Relaxed structures from a DFT study of interstitial H near the interface of h-BN on monolayer MoS2

They can include metastable forms and reference structures, such as a clean host or a free molecule. Learned potentials proposed many of the starting structures, and made any amorphous part.

A periodic cell (B126HMo26N126S52, charge +1), relaxed in r2SCAN+rVV10:
331
Lattice="11.4384 0 0 0 19.8119 0 0 0 16.3476" pbc="T T T"
S 2.395 0.332 1.519
S 10.752 1.092 1.52
S 7.673 1.85 1.521
S 4.592 2.614 1.522
S 1.514 3.377 1.523
S 9.875 4.136 1.523
S 6.794 4.899 1.524
S 3.712 5.661 1.523
S 0.636 6.422 1.523
S 8.996 7.184 1.523
S 5.914 7.945 1.523
S 2.834 8.704 1.52
S 11.193 9.466 1.519
S 8.112 10.229 1.52
S 5.034 10.988 1.519
S 1.954 11.745 1.512
S 10.306 12.511 1.513
S 7.231 13.276 1.516
S 4.158 14.037 1.511
S 1.071 14.803 1.513
S 9.423 15.568 1.511
S 6.352 16.33 1.514
S 3.278 17.097 1.511
S 0.191 17.861 1.512
S 8.55 18.617 1.517
S 5.474 19.38 1.518
Mo 8.992 0.58 3.076
Mo 5.913 1.343 3.077
Mo 2.834 2.107 3.078
Mo 11.193 2.867 3.078
Mo 8.114 3.628 3.079
Mo 5.033 4.391 3.08
Mo 1.954 5.154 3.08
Mo 10.315 5.915 3.079
Mo 7.235 6.677 3.079
Mo 4.154 7.438 3.079
Mo 1.075 8.2 3.078
Mo 9.434 8.962 3.077
Mo 6.354 9.723 3.077
Mo 3.273 10.482 3.074
Mo 0.193 11.246 3.071
Mo 8.55 12.007 3.073
Mo 5.473 12.769 3.072
Mo 2.399 13.524 3.063
Mo 10.739 14.293 3.064
Mo 7.668 15.058 3.071
Mo 4.592 15.82 3.068
Mo 1.515 16.593 3.063
Mo 9.87 17.345 3.069
Mo 6.792 18.107 3.073
Mo 3.715 18.871 3.073
Mo 0.633 19.634 3.074
S 2.394 0.328 4.63
S 10.753 1.088 4.632
S 7.674 1.847 4.633
S 4.593 2.612 4.634
S 1.514 3.375 4.635
S 9.875 4.136 4.635
S 6.794 4.898 4.636
S 3.712 5.662 4.636
S 0.636 6.424 4.635
S 8.996 7.186 4.635
S 5.914 7.947 4.635
S 2.834 8.707 4.634
S 11.194 9.471 4.631
S 8.113 10.232 4.632
S 5.033 10.992 4.631
S 1.954 11.752 4.625
S 10.308 12.516 4.625
S 7.23 13.279 4.628
S 4.154 14.039 4.623
S 1.072 14.804 4.594
S 9.425 15.567 4.624
S 6.35 16.328 4.626
S 3.275 17.093 4.623
S 0.192 17.856 4.624
S 8.551 18.613 4.628
S 5.474 19.376 4.63
H 1.154 14.829 6.71
N 1.159 14.83 7.773
B 2.252 7.28 7.949
N 1.161 8.226 7.935
N 6.878 18.13 7.941
B 4.703 0.214 7.968
N 8.514 0.207 7.957
B 2.252 0.688 7.971
N 6.065 0.68 7.966
N 3.613 1.153 7.968
B 11.237 1.158 7.969
N 1.161 1.625 7.958
B 8.787 1.626 7.988
B 6.338 2.098 8.005
N 10.148 2.097 7.982
B 3.887 2.57 7.984
N 7.699 2.567 8.024
B 1.434 3.042 7.96
N 5.248 3.038 8.02
N 2.797 3.51 7.971
B 10.42 3.513 7.995
N 0.344 3.983 7.968
B 7.971 3.982 8.049
B 5.521 4.453 8.042
N 9.331 4.454 8.035
B 3.07 4.925 7.98
B 0.617 5.397 7.964
N 4.431 5.394 8.019
N 1.979 5.867 7.954
B 9.603 5.868 8.02
N 10.965 6.34 7.976
B 4.703 6.807 8.008
N 8.514 6.81 8.037
N 6.064 7.28 8.031
N 3.614 7.751 7.966
B 11.237 7.752 7.957
B 8.786 8.222 7.998
B 6.336 8.691 7.998
N 10.148 8.698 7.967
B 3.887 9.162 7.968
N 7.696 9.166 7.989
B 1.435 9.636 7.955
N 5.246 9.637 7.975
N 2.796 10.109 7.968
B 10.418 10.108 7.97
N 0.344 10.587 7.97
B 7.966 10.576 7.974
B 5.52 11.047 7.977
N 9.328 11.053 7.98
B 3.076 11.512 8.007
N 6.878 11.524 7.968
B 0.614 11.989 8.009
N 4.429 11.996 8.002
N 1.98 12.467 8.031
B 9.588 12.46 8.007
B 7.148 12.935 7.981
N 10.96 12.94 8.03
B 4.71 13.403 8.019
N 8.51 13.412 7.997
B 2.294 13.845 8.011
N 6.061 13.884 7.993
B 11.177 14.336 8.007
N 3.612 14.355 8.045
B 8.768 14.825 8.007
B 6.33 15.299 7.984
N 10.141 15.299 8.03
B 3.888 15.776 8.025
N 7.691 15.771 7.976
N 5.239 16.244 7.988
B 1.442 16.306 8.013
N 2.793 16.721 8.043
B 10.412 16.722 8.011
N 0.342 17.193 8.036
B 7.964 17.188 7.96
B 5.517 17.663 7.967
N 9.331 17.657 7.971
B 3.071 18.149 8.015
B 0.615 18.622 8.012
N 4.429 18.606 7.979
N 1.977 19.079 8.001
B 9.602 19.08 7.967
B 7.152 19.55 7.952
N 10.964 19.55 7.98
N 6.882 4.924 8.071
B 7.153 6.337 8.053
N 3.067 11.527 11.25
N 0.616 11.999 11.241
B 1.978 12.468 11.244
B 10.965 12.94 11.244
N 2.25 13.886 11.221
B 3.615 14.358 11.245
N 11.238 14.358 11.22
B 1.161 14.83 11.236
N 8.787 14.83 11.25
B 10.147 15.303 11.244
N 3.885 15.773 11.242
N 1.433 16.245 11.22
B 2.797 16.718 11.243
N 10.421 16.717 11.241
B 0.343 17.191 11.243
N 3.068 18.132 11.248
N 0.616 18.603 11.248
N 4.701 0.206 11.259
B 8.514 0.208 11.261
N 2.25 0.678 11.257
B 6.063 0.68 11.262
N 11.237 1.15 11.258
B 3.612 1.151 11.261
B 1.16 1.623 11.26
N 8.786 1.621 11.259
N 6.335 2.093 11.259
B 10.148 2.094 11.261
N 3.884 2.565 11.259
B 7.697 2.566 11.261
N 1.433 3.036 11.259
B 5.245 3.037 11.26
B 2.794 3.509 11.26
N 10.42 3.508 11.259
B 0.343 3.98 11.26
N 7.969 3.98 11.259
N 5.518 4.452 11.259
B 9.331 4.452 11.26
N 3.066 4.923 11.259
B 6.879 4.923 11.26
N 0.616 5.395 11.259
B 4.428 5.395 11.26
B 1.977 5.866 11.261
N 9.603 5.867 11.259
N 7.152 6.339 11.259
B 10.965 6.338 11.261
N 4.701 6.81 11.26
B 8.514 6.809 11.261
N 2.25 7.282 11.26
B 6.063 7.281 11.262
B 3.612 7.752 11.262
N 11.237 7.754 11.26
B 1.16 8.223 11.261
N 8.786 8.226 11.261
N 6.335 8.697 11.262
B 10.148 8.695 11.262
N 3.884 9.169 11.261
B 7.697 9.168 11.264
N 1.433 9.64 11.257
B 5.246 9.639 11.264
B 2.795 10.11 11.259
N 10.421 10.112 11.258
B 0.344 10.581 11.257
N 7.97 10.584 11.262
N 5.519 11.056 11.261
B 9.331 11.054 11.261
B 6.88 11.527 11.264
B 4.43 11.998 11.258
N 9.604 12.471 11.25
N 7.153 12.943 11.26
N 4.702 13.415 11.251
B 8.514 13.414 11.258
B 6.064 13.886 11.261
N 6.336 15.302 11.258
B 7.697 15.774 11.26
B 5.248 16.246 11.258
N 7.97 17.189 11.257
N 5.519 17.66 11.257
B 9.33 17.662 11.256
B 6.88 18.134 11.262
B 4.43 18.605 11.259
B 1.978 19.077 11.255
N 9.603 19.075 11.256
N 7.152 19.547 11.26
B 10.965 19.549 11.258
N 6.88 4.923 14.444
N 1.16 14.829 14.423
B 1.432 16.244 14.448
B 2.25 0.678 14.55
N 3.612 1.15 14.55
B 8.786 1.623 14.528
B 6.336 2.094 14.51
N 10.148 2.094 14.533
B 3.885 2.565 14.531
N 7.697 2.566 14.49
N 5.247 3.037 14.494
N 2.796 3.508 14.543
B 10.419 3.51 14.52
N 0.343 3.98 14.546
B 7.969 3.981 14.465
B 5.519 4.452 14.473
N 9.33 4.452 14.479
B 3.068 4.923 14.535
N 4.43 5.394 14.496
B 9.602 5.867 14.496
B 7.152 6.338 14.463
N 10.964 6.338 14.539
B 4.702 6.809 14.51
N 8.513 6.81 14.479
N 6.063 7.281 14.486
B 8.785 8.224 14.52
B 6.335 8.695 14.522
N 7.696 9.168 14.531
N 5.246 9.64 14.547
N 0.344 10.585 14.547
B 5.517 11.055 14.55
N 9.331 11.056 14.548
B 3.067 11.528 14.523
B 0.616 11.999 14.501
N 4.428 12 14.528
N 1.978 12.472 14.478
B 9.604 12.47 14.524
B 7.152 12.942 14.549
N 10.966 12.943 14.482
B 4.7 13.415 14.511
N 8.514 13.414 14.535
B 2.249 13.886 14.451
N 6.062 13.886 14.537
N 3.611 14.358 14.464
B 11.238 14.357 14.458
B 8.787 14.829 14.525
B 6.334 15.301 14.543
N 10.148 15.3 14.482
B 3.883 15.773 14.484
N 5.244 16.244 14.53
N 2.793 16.716 14.464
B 10.42 16.715 14.498
N 0.343 17.187 14.471
N 9.332 17.658 14.545
B 3.066 18.131 14.512
B 0.615 18.602 14.514
N 4.427 18.603 14.546
N 1.977 19.074 14.524
N 10.965 19.546 14.543
B 4.701 0.207 14.552
N 8.514 0.207 14.56
N 6.063 0.679 14.551
B 11.237 1.15 14.55
N 1.16 1.621 14.56
B 1.433 3.037 14.555
B 0.615 5.395 14.551
N 1.978 5.866 14.562
B 2.25 7.281 14.569
N 3.612 7.753 14.553
B 11.236 7.753 14.56
N 1.16 8.225 14.584
N 10.147 8.697 14.552
B 3.884 9.168 14.556
B 1.433 9.64 14.567
N 2.795 10.113 14.559
B 10.42 10.112 14.552
B 7.969 10.583 14.551
N 6.879 11.527 14.558
N 7.697 15.772 14.553
B 7.969 17.188 14.562
B 5.517 17.66 14.555
N 6.879 18.131 14.58
B 9.603 19.075 14.552
B 7.152 19.547 14.567

A periodic cell (B126HMo26N126S52, charge +1), relaxed in r2SCAN+rVV10:
331
Lattice="11.4384 0 0 0 19.8119 0 0 0 16.3476" pbc="T T T"
S 1.445 0.722 1.514
S 9.802 1.485 1.516
S 6.725 2.246 1.517
S 3.648 3.007 1.517
S 0.566 3.771 1.517
S 8.923 4.534 1.518
S 5.847 5.294 1.518
S 2.77 6.056 1.518
S 11.126 6.819 1.518
S 8.045 7.579 1.518
S 4.968 8.339 1.518
S 1.889 9.102 1.518
S 10.246 9.862 1.518
S 7.165 10.621 1.517
S 4.085 11.384 1.517
S 1.006 12.146 1.516
S 9.365 12.907 1.516
S 6.284 13.67 1.516
S 3.204 14.433 1.514
S 0.125 15.194 1.513
S 8.484 15.958 1.514
S 5.404 16.722 1.515
S 2.326 17.484 1.513
S 10.682 18.248 1.513
S 7.603 19.01 1.516
S 4.525 19.772 1.515
Mo 11.124 0.215 3.07
Mo 8.044 0.974 3.072
Mo 4.966 1.737 3.073
Mo 1.886 2.499 3.073
Mo 10.244 3.263 3.073
Mo 7.165 4.024 3.074
Mo 4.088 4.785 3.074
Mo 1.008 5.549 3.074
Mo 9.365 6.31 3.074
Mo 6.287 7.071 3.075
Mo 3.209 7.833 3.074
Mo 0.128 8.595 3.074
Mo 8.486 9.354 3.074
Mo 5.406 10.115 3.074
Mo 2.327 10.878 3.073
Mo 10.685 11.64 3.073
Mo 7.604 12.4 3.073
Mo 4.524 13.163 3.073
Mo 1.447 13.925 3.07
Mo 9.802 14.688 3.07
Mo 6.724 15.45 3.072
Mo 3.645 16.21 3.07
Mo 0.564 16.975 3.063
Mo 8.921 17.736 3.07
Mo 5.843 18.5 3.071
Mo 2.764 19.265 3.07
S 1.445 0.72 4.627
S 9.803 1.484 4.627
S 6.725 2.245 4.628
S 3.648 3.006 4.629
S 0.566 3.77 4.629
S 8.923 4.533 4.63
S 5.847 5.293 4.63
S 2.77 6.056 4.63
S 11.126 6.819 4.63
S 8.046 7.579 4.631
S 4.968 8.339 4.631
S 1.889 9.102 4.63
S 10.246 9.863 4.629
S 7.166 10.621 4.63
S 4.085 11.384 4.63
S 1.007 12.147 4.627
S 9.365 12.908 4.628
S 6.284 13.67 4.629
S 3.204 14.434 4.627
S 0.125 15.194 4.62
S 8.484 15.959 4.626
S 5.404 16.721 4.626
S 2.327 17.485 4.618
S 10.681 18.248 4.619
S 7.602 19.008 4.626
S 4.525 19.771 4.626
H 0.633 17.06 6.569
N 0.633 17.062 7.612
B 7.447 6.215 7.942
B 4.995 6.687 7.947
N 6.357 7.158 7.922
B 6.63 8.572 7.935
N 7.992 9.046 7.942
N 0.637 10.461 7.949
B 1.772 16.076 7.894
B 10.649 16.569 7.899
B 0.919 18.543 7.888
N 2.269 18.955 7.949
B 4.993 0.085 7.971
N 8.807 0.079 7.966
B 2.547 0.572 7.999
N 6.354 0.552 7.958
B 0.092 1.044 8.017
N 3.905 1.028 7.99
N 1.454 1.502 8.034
B 9.079 1.502 7.987
B 6.628 1.971 7.96
N 10.441 1.972 8.03
B 4.178 2.448 7.997
N 7.991 2.439 7.972
N 5.54 2.913 7.967
N 3.088 3.387 8.035
B 10.714 3.391 8.048
B 8.264 3.858 7.981
B 5.812 4.33 7.96
N 9.625 4.328 8.022
B 3.361 4.804 8.016
N 7.175 4.799 7.951
N 4.722 5.271 7.97
N 2.271 5.744 8.033
B 9.898 5.745 8.007
N 11.259 6.215 8.03
N 8.809 6.686 7.96
B 2.544 7.158 7.99
B 0.093 7.63 7.991
N 3.905 7.629 7.954
N 1.454 8.101 7.981
B 9.081 8.101 7.952
N 10.442 8.574 7.961
B 4.179 9.043 7.952
B 1.727 9.514 7.958
N 5.54 9.516 7.951
N 3.089 9.987 7.958
B 10.714 9.987 7.955
B 8.262 10.459 7.976
B 5.813 10.928 7.997
N 9.625 10.934 7.971
B 3.364 11.397 7.986
N 7.173 11.403 8.016
B 0.911 11.87 7.96
N 4.723 11.873 8.021
N 2.273 12.344 7.983
B 9.893 12.344 7.993
N 11.258 12.821 7.966
N 8.804 13.289 8.044
B 2.553 13.747 8
B 0.088 14.223 7.958
N 3.906 14.229 8.043
N 1.456 14.701 7.954
B 9.063 14.696 8.038
N 10.435 15.176 7.974
B 4.187 15.636 8.035
N 3.088 16.587 7.97
B 8.243 17.058 8.019
B 5.806 17.531 8.016
N 9.617 17.533 7.962
B 3.365 18.009 7.96
N 7.166 18.004 8.006
N 4.716 18.476 7.979
B 9.887 18.956 7.955
B 7.44 19.422 7.971
N 11.258 19.427 7.957
B 1.727 2.923 8.055
N 0.637 3.859 8.074
B 0.91 5.275 8.052
B 7.442 12.813 8.054
B 4.997 13.281 8.055
N 6.355 13.759 8.084
B 6.623 15.169 8.076
N 7.985 15.646 8.06
N 5.537 16.117 8.06
N 0.095 1.028 11.25
N 2.546 13.765 11.249
N 0.095 14.237 11.24
B 1.457 14.706 11.245
N 9.083 14.708 11.25
B 10.444 15.178 11.245
N 1.729 16.124 11.228
B 3.093 16.595 11.248
N 10.717 16.595 11.227
B 0.64 17.067 11.241
B 9.626 17.54 11.246
N 3.364 18.01 11.244
N 0.913 18.482 11.228
B 2.276 18.955 11.247
N 9.9 18.954 11.242
B 11.261 19.428 11.246
N 4.998 0.085 11.256
B 8.809 0.087 11.255
N 2.547 0.556 11.25
B 6.359 0.559 11.26
B 3.909 1.03 11.258
B 1.457 1.502 11.256
N 9.082 1.5 11.255
N 6.631 1.972 11.257
B 10.444 1.974 11.257
N 4.18 2.443 11.257
B 7.993 2.445 11.259
N 1.729 2.915 11.256
B 5.542 2.917 11.259
B 3.091 3.388 11.258
N 10.716 3.387 11.256
B 0.639 3.86 11.258
N 8.265 3.859 11.256
N 5.814 4.33 11.255
B 9.626 4.331 11.257
N 3.363 4.802 11.255
B 7.176 4.803 11.256
N 0.912 5.274 11.254
B 4.724 5.274 11.256
B 2.274 5.746 11.255
N 9.899 5.745 11.254
N 7.448 6.217 11.254
B 11.261 6.217 11.255
N 4.997 6.689 11.253
B 8.81 6.689 11.255
N 2.546 7.161 11.253
B 6.359 7.16 11.255
N 0.095 7.632 11.252
B 3.907 7.632 11.254
B 1.456 8.103 11.254
N 9.082 8.104 11.253
N 6.631 8.576 11.254
B 10.444 8.575 11.254
N 4.18 9.047 11.254
B 7.993 9.046 11.255
N 1.729 9.519 11.253
B 5.542 9.518 11.257
B 3.091 9.99 11.256
N 10.716 9.991 11.253
B 0.639 10.461 11.255
N 8.265 10.462 11.255
N 5.814 10.934 11.258
B 9.627 10.933 11.256
N 3.363 11.406 11.256
B 7.176 11.405 11.26
N 0.912 11.878 11.252
B 4.725 11.877 11.26
B 2.274 12.348 11.256
N 9.9 12.349 11.253
N 7.449 12.821 11.259
B 11.261 12.819 11.253
N 4.997 13.293 11.259
B 8.81 13.291 11.258
B 6.359 13.764 11.263
B 3.909 14.235 11.258
N 6.632 15.181 11.259
N 4.181 15.652 11.252
B 7.993 15.651 11.259
B 5.543 16.124 11.262
N 8.266 17.067 11.25
N 5.815 17.539 11.257
B 7.176 18.012 11.259
B 4.727 18.483 11.258
N 7.449 19.426 11.255
N 0.64 3.863 14.439
N 6.36 13.768 14.439
B 4.997 0.089 14.547
N 8.811 0.089 14.545
B 2.546 0.562 14.528
B 0.096 1.034 14.509
N 3.908 1.033 14.533
N 1.457 1.505 14.491
B 9.084 1.505 14.527
N 10.445 1.976 14.492
B 4.18 2.449 14.52
N 7.994 2.447 14.538
B 1.729 2.921 14.465
N 5.542 2.919 14.544
N 3.091 3.392 14.479
B 10.718 3.392 14.468
B 8.267 3.863 14.527
B 5.814 4.335 14.547
N 9.629 4.334 14.487
B 3.363 4.807 14.492
B 0.912 5.278 14.455
N 4.724 5.278 14.535
N 2.273 5.749 14.471
B 9.901 5.749 14.498
N 11.262 6.22 14.473
N 8.812 6.692 14.543
B 2.546 7.164 14.513
B 0.095 7.635 14.511
N 3.907 7.636 14.548
N 1.457 8.107 14.521
N 10.445 8.579 14.54
B 1.73 9.522 14.546
N 3.092 9.995 14.549
B 10.717 9.994 14.548
B 8.266 10.467 14.532
B 5.815 10.939 14.515
N 9.627 10.939 14.534
B 3.365 11.41 14.529
N 7.177 11.411 14.496
B 0.913 11.881 14.549
N 4.726 11.882 14.494
N 2.275 12.353 14.535
B 9.899 12.354 14.518
B 7.449 12.825 14.466
N 11.261 12.825 14.538
B 4.999 13.296 14.468
N 8.81 13.297 14.476
B 2.548 13.768 14.523
B 0.095 14.24 14.539
N 3.909 14.239 14.483
N 1.458 14.711 14.545
B 9.082 14.711 14.487
B 6.631 15.182 14.453
N 10.443 15.184 14.525
B 4.181 15.654 14.494
N 7.992 15.655 14.467
N 5.542 16.126 14.47
N 3.092 16.598 14.535
B 10.716 16.598 14.548
B 8.264 17.069 14.508
B 5.814 17.541 14.509
N 9.626 17.542 14.539
B 3.364 18.013 14.545
N 7.176 18.013 14.518
N 4.725 18.485 14.537
B 9.9 18.957 14.547
B 7.448 19.429 14.545
N 11.262 19.43 14.546
N 6.359 0.56 14.556
B 6.632 1.976 14.552
N 7.177 4.805 14.554
B 7.45 6.221 14.562
B 4.997 6.693 14.557
N 6.359 7.164 14.582
B 9.083 8.107 14.551
B 6.632 8.58 14.57
B 4.181 9.051 14.554
N 7.994 9.052 14.563
N 5.543 9.524 14.556
N 0.64 10.466 14.555
B 1.73 16.126 14.553
N 0.64 17.07 14.568
B 0.912 18.486 14.561
N 2.275 18.958 14.554

A periodic cell (B126HMo26N126S52, charge +1), relaxed in r2SCAN+rVV10:
331
Lattice="11.4384 0 0 0 19.8119 0 0 0 16.3476" pbc="T T T"
S 1.652 0.648 1.514
S 10.008 1.41 1.515
S 6.929 2.172 1.518
S 3.853 2.933 1.518
S 0.774 3.696 1.518
S 9.129 4.459 1.518
S 6.051 5.22 1.518
S 2.976 5.982 1.518
S 11.334 6.745 1.518
S 8.251 7.505 1.518
S 5.173 8.264 1.518
S 2.095 9.027 1.518
S 10.453 9.789 1.518
S 7.372 10.547 1.518
S 4.291 11.309 1.518
S 1.211 12.072 1.517
S 9.57 12.833 1.517
S 6.491 13.595 1.518
S 3.41 14.358 1.516
S 0.329 15.12 1.514
S 8.688 15.883 1.514
S 5.611 16.647 1.516
S 2.531 17.41 1.514
S 10.886 18.173 1.514
S 7.808 18.935 1.515
S 4.731 19.698 1.516
Mo 11.33 0.142 3.069
Mo 8.249 0.9 3.072
Mo 5.171 1.663 3.073
Mo 2.093 2.425 3.074
Mo 10.45 3.188 3.073
Mo 7.371 3.95 3.074
Mo 4.293 4.711 3.075
Mo 1.215 5.474 3.075
Mo 9.572 6.236 3.075
Mo 6.492 6.997 3.075
Mo 3.415 7.758 3.075
Mo 0.335 8.521 3.075
Mo 8.692 9.281 3.075
Mo 5.612 10.04 3.075
Mo 2.533 10.804 3.074
Mo 10.891 11.567 3.074
Mo 7.811 12.326 3.074
Mo 4.73 13.088 3.074
Mo 1.652 13.851 3.072
Mo 10.007 14.614 3.071
Mo 6.93 15.375 3.073
Mo 3.85 16.137 3.071
Mo 0.77 16.9 3.063
Mo 9.125 17.661 3.069
Mo 6.049 18.425 3.072
Mo 2.97 19.19 3.07
S 1.651 0.646 4.627
S 10.009 1.409 4.627
S 6.93 2.17 4.628
S 3.853 2.932 4.63
S 0.773 3.695 4.63
S 9.13 4.459 4.63
S 6.052 5.22 4.631
S 2.976 5.981 4.631
S 11.333 6.745 4.631
S 8.252 7.505 4.631
S 5.173 8.264 4.631
S 2.095 9.027 4.631
S 10.453 9.79 4.63
S 7.372 10.547 4.631
S 4.291 11.309 4.631
S 1.212 12.073 4.629
S 9.57 12.835 4.628
S 6.491 13.595 4.63
S 3.41 14.359 4.628
S 0.328 15.121 4.621
S 8.689 15.884 4.627
S 5.61 16.648 4.628
S 2.531 17.411 4.621
S 10.885 18.174 4.615
S 7.807 18.934 4.626
S 4.73 19.697 4.627
H 0.58 17.085 6.577
N 0.581 17.081 7.62
B 4.939 6.707 7.936
N 6.301 7.178 7.928
N 3.849 7.649 7.937
B 6.573 8.592 7.938
B 4.122 9.063 7.946
N 7.935 9.065 7.948
N 5.484 9.537 7.948
B 1.716 16.096 7.914
B 10.594 16.59 7.891
N 9.561 17.553 7.949
B 0.863 18.563 7.894
B 4.937 0.105 7.97
N 8.751 0.1 7.972
B 2.49 0.592 7.991
N 6.298 0.572 7.962
N 3.848 1.048 7.977
B 0.036 1.065 8.017
N 1.397 1.522 8.023
B 9.023 1.523 8.004
B 6.572 1.992 7.967
N 10.384 1.992 8.042
B 4.122 2.468 7.978
N 7.935 2.46 7.995
B 1.671 2.943 8.038
N 5.484 2.933 7.96
N 3.031 3.407 8.007
B 8.208 3.879 8.008
B 5.757 4.351 7.958
B 3.304 4.824 7.99
N 7.119 4.819 7.972
B 0.853 5.296 8.046
N 4.666 5.292 7.951
N 2.214 5.764 8.01
B 9.841 5.765 8.032
B 7.391 6.235 7.962
N 11.202 6.236 8.041
N 8.752 6.706 7.989
B 2.487 7.179 7.974
B 0.036 7.65 7.996
N 1.397 8.122 7.975
B 9.024 8.121 7.968
N 10.385 8.594 7.971
B 1.671 9.535 7.959
N 3.033 10.008 7.961
B 10.657 10.007 7.955
N 0.581 10.481 7.952
B 8.205 10.479 7.968
B 5.756 10.948 7.996
N 9.568 10.954 7.959
B 3.307 11.417 8
N 7.116 11.423 8.004
B 0.855 11.891 7.967
N 4.666 11.893 8.032
N 2.216 12.364 8.004
B 9.836 12.364 7.975
B 7.385 12.833 8.037
N 11.202 12.841 7.96
N 8.747 13.309 8.017
B 2.497 13.767 8.026
B 0.033 14.243 7.957
N 1.4 14.722 7.974
B 9.006 14.716 8.013
N 10.378 15.195 7.957
N 7.928 15.666 8.039
N 3.031 16.607 7.998
B 8.187 17.078 8.005
B 5.75 17.551 8.022
B 3.308 18.029 7.975
N 7.11 18.025 8.003
N 4.659 18.496 7.988
N 2.213 18.975 7.956
B 9.831 18.977 7.953
B 7.384 19.442 7.975
N 11.201 19.447 7.957
B 10.658 3.412 8.062
N 0.58 3.879 8.07
N 9.568 4.349 8.051
B 4.94 13.302 8.068
N 6.298 13.779 8.079
N 3.849 14.25 8.07
B 6.566 15.19 8.07
B 4.13 15.656 8.059
N 5.48 16.137 8.07
N 2.482 13.785 11.25
N 0.031 14.257 11.242
B 1.393 14.726 11.246
B 10.379 15.198 11.247
N 1.665 16.144 11.229
B 3.029 16.616 11.249
N 10.653 16.616 11.229
B 0.576 17.087 11.242
B 9.562 17.56 11.248
N 3.299 18.031 11.245
N 0.848 18.502 11.229
B 2.212 18.976 11.248
N 9.835 18.974 11.244
B 11.196 19.448 11.248
N 4.933 0.106 11.257
B 8.745 0.108 11.258
N 2.482 0.577 11.251
B 6.295 0.579 11.262
N 0.031 1.048 11.251
B 3.845 1.05 11.259
B 1.393 1.522 11.257
N 9.018 1.52 11.256
N 6.567 1.992 11.258
B 10.379 1.994 11.258
N 4.116 2.464 11.258
B 7.928 2.466 11.26
N 1.665 2.935 11.257
B 5.477 2.937 11.26
B 3.026 3.408 11.26
N 10.652 3.407 11.257
B 0.575 3.88 11.259
N 8.2 3.879 11.256
N 5.749 4.351 11.256
B 9.562 4.352 11.258
N 3.299 4.822 11.256
B 7.111 4.823 11.257
N 0.847 5.294 11.256
B 4.66 5.295 11.257
B 2.209 5.766 11.257
N 9.834 5.766 11.254
N 7.383 6.237 11.254
B 11.196 6.238 11.256
N 4.932 6.709 11.254
B 8.745 6.709 11.255
N 2.481 7.181 11.254
B 6.294 7.181 11.255
N 0.03 7.653 11.253
B 3.843 7.652 11.255
B 1.392 8.124 11.255
N 9.018 8.124 11.253
N 6.566 8.596 11.254
B 10.379 8.595 11.255
N 4.115 9.068 11.255
B 7.928 9.067 11.256
N 1.664 9.539 11.254
B 5.477 9.539 11.257
B 3.026 10.01 11.257
N 10.652 10.011 11.253
B 0.575 10.481 11.256
N 8.201 10.483 11.256
N 5.75 10.954 11.258
B 9.562 10.953 11.257
N 3.298 11.426 11.257
B 7.111 11.425 11.26
N 0.847 11.898 11.253
B 4.66 11.897 11.261
B 2.209 12.368 11.257
N 9.835 12.37 11.254
N 7.384 12.841 11.26
B 11.196 12.839 11.254
N 4.933 13.313 11.259
B 8.745 13.311 11.259
B 6.295 13.784 11.264
B 3.844 14.256 11.259
N 9.019 14.729 11.252
N 6.568 15.201 11.261
N 4.116 15.672 11.253
B 7.929 15.672 11.26
B 5.479 16.144 11.263
N 8.202 17.088 11.253
N 5.75 17.559 11.259
B 7.112 18.032 11.261
B 4.662 18.504 11.259
N 7.384 19.446 11.257
N 0.574 3.88 14.445
N 6.293 13.786 14.445
B 4.931 0.106 14.55
N 8.745 0.106 14.543
B 2.48 0.579 14.537
N 3.842 1.05 14.548
B 0.03 1.051 14.511
N 1.391 1.522 14.504
B 9.018 1.522 14.514
B 6.567 1.993 14.547
N 10.379 1.994 14.481
B 4.114 2.466 14.541
N 7.929 2.465 14.517
B 1.663 2.938 14.483
N 3.025 3.409 14.509
B 10.652 3.409 14.456
B 8.201 3.88 14.502
N 9.562 4.351 14.458
B 3.297 4.824 14.521
N 7.112 4.822 14.534
B 0.846 5.295 14.463
N 2.207 5.766 14.498
B 9.834 5.766 14.474
B 7.384 6.238 14.542
N 11.195 6.238 14.464
N 8.745 6.709 14.514
B 2.48 7.181 14.532
B 0.029 7.652 14.508
N 1.391 8.124 14.53
B 9.017 8.124 14.535
N 10.379 8.596 14.531
B 1.664 9.54 14.547
N 3.026 10.012 14.547
B 10.651 10.011 14.55
B 8.2 10.484 14.54
B 5.749 10.956 14.516
N 9.561 10.956 14.548
B 3.299 11.427 14.515
N 7.111 11.428 14.508
B 0.848 11.898 14.543
N 4.66 11.899 14.484
N 2.209 12.371 14.515
B 9.833 12.371 14.538
B 7.382 12.842 14.484
N 11.196 12.842 14.547
B 4.932 13.314 14.456
N 8.744 13.315 14.507
B 2.482 13.785 14.497
B 0.03 14.257 14.543
N 3.843 14.257 14.455
N 1.392 14.728 14.525
B 9.016 14.729 14.516
B 6.565 15.2 14.462
N 10.378 15.201 14.548
B 4.115 15.671 14.471
N 7.926 15.672 14.494
B 1.664 16.143 14.534
N 5.476 16.143 14.462
N 3.026 16.615 14.506
B 8.199 17.087 14.528
B 5.748 17.558 14.506
B 3.298 18.03 14.531
N 7.11 18.03 14.527
N 4.659 18.502 14.529
N 2.208 18.974 14.549
B 7.383 19.446 14.546
N 6.294 0.577 14.555
N 5.477 2.936 14.553
B 5.749 4.352 14.551
N 4.659 5.295 14.557
B 4.932 6.71 14.57
N 6.294 7.181 14.576
N 3.842 7.653 14.568
B 6.566 8.597 14.567
B 4.115 9.069 14.56
N 7.928 9.069 14.556
N 5.477 9.541 14.559
N 0.575 10.483 14.554
B 10.65 16.615 14.561
N 0.575 17.087 14.564
N 9.561 17.559 14.56
B 0.847 18.503 14.558
B 9.834 18.975 14.555
N 11.196 19.447 14.55
